Relaxed surfaces of CuSc4Ag2 (I4/mmm)

Miller indices refer to the conventional cell with roughly a = 3.3 Å, c = 25.1 Å. A slab's termination, or an adsorbate's site, needn't be the most stable one. Unless it was free, the lattice is the bulk crystal's, which may come from another functional.

A (001) slab (2 Ag, 1 Cu and 4 Sc atoms, net moment 0.8 μB), relaxed in RPBE with the first 3 atoms held:
7
Lattice="3.375 0 0 0 3.375 0 0 0 25.9058" pbc="T T F"
Sc 0 0 10.647
Ag 1.688 1.688 12.475
Sc 0 0 14.317
Sc 0 0 7.537
Cu 1.688 1.688 8.961
Sc 1.688 1.688 16.591
Ag 0 0 18.445

A (001) slab with CO added as an adsorbate (8 Ag, 1 C, 4 Cu, 1 O and 16 Sc atoms, net moment 3 μB), relaxed in RPBE with the first 16 atoms held:
30
Lattice="6.7501 0 0 0 6.7501 0 0 0 25.9058" pbc="T T F"
Ag 0 0 6.21
Ag 3.375 0 6.21
Ag 0 3.375 6.21
Ag 3.375 3.375 6.21
Sc 1.688 1.688 8.064
Sc 5.063 1.688 8.064
Sc 1.688 5.063 8.064
Sc 5.063 5.063 8.064
Sc 0 0 10.339
Sc 3.375 0 10.339
Sc 0 3.375 10.339
Sc 3.375 3.375 10.339
Ag 1.688 1.688 12.181
Ag 5.063 1.688 12.181
Ag 1.688 5.063 12.181
Ag 5.063 5.063 12.181
Sc 0.008 0.016 14.02
Sc 3.361 0.007 14
Sc 0.008 3.359 14.019
Sc 3.361 3.369 14.001
Cu 5.133 5.062 15.513
Cu 1.648 5.062 15.642
Cu 1.706 1.688 15.716
Cu 5.014 1.688 15.663
Sc 3.443 3.448 17.177
Sc 3.443 6.677 17.177
Sc 6.648 3.455 17.277
Sc 6.648 6.67 17.278
C 4.948 5.064 17.673
O 6.189 5.062 18.451
